Relaxed structures from a DFT study of interstitial F next to interstitial F in GaN (P63mc)

They can include metastable forms, forms that only their symmetry keeps from distorting, and reference structures, such as a clean host or a free molecule. Many lattices were held, and may come from another functional. Learned potentials proposed many of the starting structures, and made any amorphous part.

A supercell with the defect (2 F, 78 Ga and 78 N atoms, charge -2), relaxed in r2SCAN:
158
Lattice="11.1438 -2.7574 5.1846 -1.592 -8.2721 10.3692 6.3679 -5.5148 -10.3692" pbc="T T T"
N 7.958 -6.412 -8.422
Ga 6.372 -7.339 -7.795
N 12.755 -7.356 -5.826
N 6.37 -7.344 -5.842
N 9.559 -7.329 -5.85
N 4.751 -4.616 -5.81
Ga 6.371 -9.188 -5.225
Ga 9.555 -9.159 -5.215
Ga 4.761 -6.442 -5.201
Ga 7.971 -6.412 -5.222
Ga 11.165 -6.447 -5.181
N 6.366 -9.191 -3.281
N 9.577 -9.165 -3.278
N 4.761 -6.431 -3.261
N 7.988 -6.419 -3.282
N 12.735 -9.193 -3.232
N 15.912 -9.197 -3.235
N 11.147 -6.438 -3.227
N 3.179 -3.68 -3.213
N 6.359 -3.701 -3.197
Ga 4.721 -10.143 -2.755
Ga 7.997 -10.112 -2.695
Ga 6.384 -7.317 -2.695
Ga 11.141 -10.1 -2.585
Ga 14.325 -10.107 -2.596
Ga 12.731 -7.359 -2.587
Ga 15.895 -7.361 -2.576
Ga 9.551 -7.347 -2.601
Ga 4.769 -4.609 -2.567
Ga 7.956 -4.602 -2.578
N 4.666 -10.174 -0.879
N 8.048 -10.081 -0.788
N 6.438 -7.293 -0.788
N 6.375 -12.867 -0.657
N 14.316 -10.104 -0.655
N 3.198 -7.348 -0.657
N 11.153 -10.101 -0.634
N 12.733 -7.351 -0.631
N 9.57 -7.34 -0.647
N 4.778 -4.618 -0.621
N 7.962 -4.594 -0.628
N 11.138 -4.595 -0.628
N 3.186 -1.842 -0.626
Ga 6.318 -9.221 -0.416
Ga 14.294 -11.947 -0.056
Ga 4.801 -11.901 0.006
Ga 7.929 -11.878 0.033
Ga 11.136 -11.95 -0.006
Ga 3.237 -9.194 0.009
Ga 9.551 -9.181 -0.012
Ga 12.735 -9.187 0.006
Ga 4.825 -6.497 0.03
Ga 7.966 -6.44 -0.01
Ga 11.146 -6.431 0.011
Ga 14.324 -6.436 0.018
Ga 3.196 -3.685 0.002
Ga 6.362 -3.677 -0.006
Ga 1.598 -0.901 -0.007
F 6.385 -10.604 0.898
F 5.153 -8.475 0.9
N 9.576 -14.72 1.947
N 14.292 -11.928 1.877
N 9.541 -9.206 1.947
N 1.607 -6.436 1.949
N 7.943 -6.442 1.948
N 9.549 -3.678 1.948
N 4.711 -11.973 1.986
N 8.028 -11.995 2.005
N 11.157 -11.951 1.952
N 3.124 -9.228 1.991
N 12.735 -9.187 1.954
N 4.771 -6.352 2.001
N 11.13 -6.441 1.964
N 3.178 -3.65 1.951
N 6.379 -3.666 1.951
Ga 9.585 -12.893 2.613
Ga 12.747 -12.863 2.594
Ga 6.361 -12.829 2.588
Ga 11.142 -10.113 2.592
Ga 14.329 -10.117 2.586
Ga 3.209 -7.369 2.591
Ga 9.524 -7.371 2.599
Ga 12.729 -7.355 2.601
Ga 1.602 -4.596 2.574
Ga 4.773 -4.553 2.605
Ga 7.959 -4.602 2.587
Ga 11.135 -4.597 2.595
Ga 3.186 -1.813 2.57
Ga 6.389 -1.837 2.588
Ga 7.989 -10.155 2.701
Ga 4.767 -10.11 2.669
Ga 6.342 -7.308 2.7
N 6.409 -9.169 2.9
N 14.34 -15.619 4.541
N 12.745 -12.863 4.545
N 6.365 -12.849 4.548
N 11.181 -10.111 4.547
N 1.599 -4.593 4.528
N 7.982 -4.573 4.543
N 11.149 -4.593 4.548
N 9.584 -12.899 4.565
N 1.557 -10.118 4.572
N 3.189 -7.354 4.552
N 9.553 -7.355 4.557
N 12.739 -7.351 4.551
N 4.77 -4.552 4.553
N 4.665 -10.169 4.659
N 8.095 -10.188 4.678
N 6.361 -7.198 4.677
Ga 6.379 -9.186 4.946
Ga 12.754 -14.697 5.186
Ga 4.752 -11.971 5.22
Ga 7.988 -11.989 5.223
Ga 11.161 -11.954 5.189
Ga 3.15 -9.192 5.223
Ga 9.601 -9.197 5.225
Ga 12.768 -9.198 5.179
Ga 1.595 -6.442 5.159
Ga 4.749 -6.387 5.223
Ga 7.978 -6.4 5.223
Ga 11.147 -6.432 5.18
Ga 6.38 -3.675 5.184
Ga 9.563 -3.655 5.183
N 12.715 -14.716 7.143
N 11.129 -11.954 7.142
N 6.363 -9.193 7.065
N 1.584 -6.444 7.102
N 11.151 -6.427 7.134
N 7.956 -11.973 7.171
N 3.162 -9.179 7.176
N 9.576 -9.182 7.171
N 4.743 -6.416 7.171
N 7.973 -6.427 7.169
Ga 4.79 -10.101 7.737
Ga 7.937 -10.102 7.719
Ga 6.352 -7.376 7.72
Ga 9.549 -12.872 7.788
Ga 12.711 -12.881 7.801
Ga 1.586 -10.112 7.795
Ga 11.161 -10.118 7.77
Ga -0.006 -7.348 7.769
Ga 3.163 -7.343 7.805
Ga 9.56 -7.347 7.778
N 4.773 -10.11 9.714
N 7.947 -10.113 9.692
N 11.152 -10.122 9.715
N 6.347 -7.36 9.692
N 9.547 -7.352 9.725
N 3.162 -7.336 9.751
Ga 6.364 -9.19 10.347
Ga 9.545 -9.215 10.312
Ga 11.131 -11.95 10.383
Ga 7.953 -11.94 10.361
Ga 3.188 -9.179 10.362
N 9.549 -9.237 12.245
N 11.137 -11.954 12.331
N 6.381 -9.185 12.308
Ga 7.966 -10.111 12.96
